Relaxed structures: P63/mmc Zr(10-10) on C2/m TaAs2(20-1)

7 cells of Zr(10-10) on 5 of TaAs2(20-1), with [1-211] along [152]; the film is strained by +2.1% and −2.5% in the plane and +0.5% along its normal. The learned potential PET-MAD placed the film on the substrate, for up to three pairs of terminations. DFT then relaxed up to 6 Å on each side of the interface, with the rest of the substrate held and the rest of the film rigid, and the same atoms of each slab alone.

The interface (As60Ta30Zr70), relaxed in r2SCAN+rVV10:
160
Lattice="-8.5153 -6.8015 0 8.5153 -6.8015 0 0 0 40.32" pbc="T T F"
As -6.811 -7.466 7.341
As -3.405 -7.466 7.341
As 0.001 -7.466 7.341
As 3.407 -7.466 7.341
As 6.813 -7.466 7.341
As 0.001 -11.226 7.545
As -5.108 -4.424 7.545
As -1.702 -4.424 7.545
As 1.704 -4.424 7.545
As 5.11 -4.424 7.545
Ta -5.112 -9.343 8.227
Ta -1.706 -9.343 8.227
Ta 1.7 -9.343 8.227
Ta 5.106 -9.343 8.227
Ta -0.003 -2.541 8.227
Ta 0 -13.333 9.26
Ta -5.11 -6.531 9.26
Ta -1.703 -6.531 9.26
Ta 1.703 -6.531 9.26
Ta 5.109 -6.531 9.26
As -1.705 -11.394 9.863
As 1.701 -11.394 9.863
As -3.408 -4.592 9.863
As -0.002 -4.592 9.863
As 3.404 -4.592 9.863
As -3.405 -8.493 10.124
As 0.001 -8.493 10.124
As 3.407 -8.493 10.124
As -1.702 -1.692 10.124
As 1.704 -1.692 10.124
As 0 -13.6 11.986
As -5.109 -6.798 11.986
As -1.703 -6.798 11.986
As 1.703 -6.798 11.986
As 5.109 -6.798 11.986
As -1.703 -10.709 12.206
As 1.703 -10.709 12.206
As -3.406 -3.907 12.206
As 0 -3.907 12.206
As 3.406 -3.907 12.206
Ta -3.406 -8.758 12.806
Ta 0 -8.758 12.806
Ta 3.406 -8.758 12.806
Ta -1.703 -1.956 12.806
Ta 1.703 -1.956 12.806
Ta -6.812 -5.959 13.909
Ta -3.406 -5.959 13.909
Ta 0 -5.959 13.909
Ta 3.406 -5.959 13.909
Ta 6.812 -5.959 13.909
As -3.406 -10.809 14.509
As 0 -10.809 14.509
As 3.406 -10.809 14.509
As -1.703 -4.008 14.509
As 1.703 -4.008 14.509
As -5.109 -7.895 14.749
As -1.704 -7.906 14.727
As 1.706 -7.901 14.739
As 5.113 -7.902 14.731
As -0.003 -1.104 14.722
As -3.401 -6.259 16.587
As 0.023 -6.267 16.604
As 3.395 -6.269 16.628
As -6.82 -6.247 16.588
As 6.805 -6.228 16.595
As -0.001 -10.112 16.82
As 3.425 -10.123 16.837
As -1.653 -3.349 16.834
As -3.456 -10.152 16.851
As 1.714 -3.341 16.88
Ta -1.743 -8.214 17.427
Ta 5.127 -8.192 17.441
Ta 0.011 -1.388 17.415
Ta -5.118 -8.186 17.511
Ta 1.711 -8.232 17.467
Ta -5.14 -5.381 18.434
Ta 0.002 -12.1 18.516
Ta -1.662 -5.401 18.528
Ta 5.073 -5.425 18.545
Ta 1.73 -5.396 18.564
As 6.891 -7.331 19.243
As -3.292 -3.495 19.174
As -1.835 -10.319 19.265
As -0.048 -7.393 19.27
As -6.951 -7.231 19.33
As 3.343 -7.363 19.448
As -3.398 -7.198 19.363
As 0 -3.515 19.364
As 3.448 -3.51 19.477
As 1.864 -10.383 19.578
Zr 5.315 -8.415 21.112
Zr -0.202 -9.488 21.156
Zr -5.225 -7.86 21.186
Zr 6.866 -5.549 21.256
Zr -4.219 -4.75 21.252
Zr 0.721 -6.383 21.503
Zr 1.694 -3.7 21.526
Zr -0.128 -1.34 21.541
Zr 1.393 -12.242 21.606
Zr -3.268 -10.028 21.733
Zr 3.714 -5.812 21.683
Zr -1.363 -4.091 21.741
Zr -2.208 -7.12 21.882
Zr 2.565 -8.935 22.024
Zr -0.896 -10.964 23.838
Zr 6.276 -7.157 23.817
Zr -4.699 -6.194 23.846
Zr 0.197 -8.072 23.949
Zr -3.482 -3.226 23.867
Zr 2.746 -2.304 23.927
Zr 1.508 -5.201 24.077
Zr -7.721 -6.7 24.623
Zr 2.038 -10.56 24.7
Zr -2.807 -8.561 24.737
Zr 3.298 -7.607 24.739
Zr -1.623 -5.651 24.69
Zr 4.575 -4.693 24.687
Zr -0.372 -2.765 24.661
Zr -0.391 -9.557 26.607
Zr 5.691 -8.586 26.607
Zr -5.257 -7.614 26.607
Zr 0.826 -6.642 26.607
Zr 6.908 -5.671 26.607
Zr -4.04 -4.699 26.607
Zr 2.042 -3.728 26.607
Zr 1.435 -11.984 27.592
Zr -3.43 -10.04 27.592
Zr 2.652 -9.069 27.592
Zr -2.214 -7.125 27.592
Zr 3.868 -6.154 27.592
Zr -0.997 -4.21 27.592
Zr 0.219 -1.296 27.592
Zr -1.001 -11.013 29.409
Zr 0.215 -8.098 29.409
Zr 6.297 -7.126 29.409
Zr -4.651 -6.155 29.409
Zr 1.432 -5.183 29.409
Zr -3.434 -3.24 29.409
Zr 2.648 -2.268 29.409
Zr 2.042 -10.527 30.377
Zr -2.824 -8.583 30.377
Zr 3.259 -7.612 30.377
Zr -7.69 -6.64 30.377
Zr -1.607 -5.668 30.377
Zr 4.475 -4.697 30.377
Zr -0.391 -2.753 30.377
Zr -0.394 -9.569 32.128
Zr 5.688 -8.598 32.128
Zr -5.26 -7.626 32.128
Zr 0.822 -6.654 32.128
Zr 6.905 -5.683 32.128
Zr -4.043 -4.711 32.128
Zr 2.039 -3.739 32.128
Zr 1.43 -11.986 33.067
Zr -3.436 -10.043 33.067
Zr 2.646 -9.072 33.067
Zr -2.22 -7.128 33.067
Zr 3.863 -6.157 33.067
Zr -1.003 -4.213 33.067
Zr 0.213 -1.298 33.067

The strained slab of P63/mmc Zr(10-10) alone (Zr70), relaxed in r2SCAN+rVV10:
70
Lattice="-8.5153 -6.8015 0 8.5153 -6.8015 0 0 0 25.6" pbc="T T F"
Zr -0.366 -9.537 6.822
Zr 5.72 -8.563 6.836
Zr -5.236 -7.61 6.838
Zr 0.841 -6.65 6.838
Zr 6.912 -5.686 6.834
Zr -4.031 -4.72 6.827
Zr 2.065 -3.735 6.821
Zr 1.462 -11.99 7.739
Zr -3.387 -10.057 7.741
Zr 2.69 -9.089 7.736
Zr -2.17 -7.142 7.738
Zr 3.896 -6.163 7.739
Zr -0.96 -4.222 7.741
Zr 0.267 -1.317 7.737
Zr -0.952 -11.02 9.513
Zr 0.268 -8.11 9.523
Zr 6.348 -7.135 9.516
Zr -4.604 -6.167 9.511
Zr 1.476 -5.192 9.52
Zr -3.386 -3.252 9.501
Zr 2.701 -2.285 9.511
Zr 2.094 -10.542 10.508
Zr -2.772 -8.598 10.507
Zr 3.312 -7.627 10.503
Zr -7.637 -6.655 10.502
Zr -1.557 -5.68 10.506
Zr 4.526 -4.71 10.508
Zr -0.341 -2.767 10.507
Zr -0.342 -9.569 12.326
Zr 5.74 -8.598 12.326
Zr -5.208 -7.626 12.326
Zr 0.874 -6.654 12.326
Zr 6.957 -5.683 12.326
Zr -3.992 -4.711 12.326
Zr 2.091 -3.74 12.326
Zr 1.484 -11.996 13.311
Zr -3.382 -10.052 13.311
Zr 2.701 -9.081 13.311
Zr -2.165 -7.138 13.311
Zr 3.917 -6.166 13.311
Zr -0.949 -4.223 13.311
Zr 0.268 -1.308 13.311
Zr -0.952 -11.025 15.128
Zr 0.264 -8.11 15.128
Zr 6.346 -7.138 15.128
Zr -4.602 -6.167 15.128
Zr 1.48 -5.195 15.128
Zr -3.385 -3.252 15.128
Zr 2.697 -2.28 15.128
Zr 2.091 -10.539 16.096
Zr -2.775 -8.595 16.096
Zr 3.308 -7.624 16.096
Zr -7.641 -6.652 16.096
Zr -1.558 -5.681 16.096
Zr 4.524 -4.709 16.096
Zr -0.342 -2.766 16.096
Zr -0.345 -9.581 17.847
Zr 5.737 -8.61 17.847
Zr -5.211 -7.638 17.847
Zr 0.871 -6.666 17.847
Zr 6.954 -5.695 17.847
Zr -3.995 -4.723 17.847
Zr 2.088 -3.751 17.847
Zr 1.478 -11.998 18.786
Zr -3.387 -10.055 18.786
Zr 2.695 -9.084 18.786
Zr -2.171 -7.14 18.786
Zr 3.911 -6.169 18.786
Zr -0.954 -4.225 18.786
Zr 0.262 -1.31 18.786
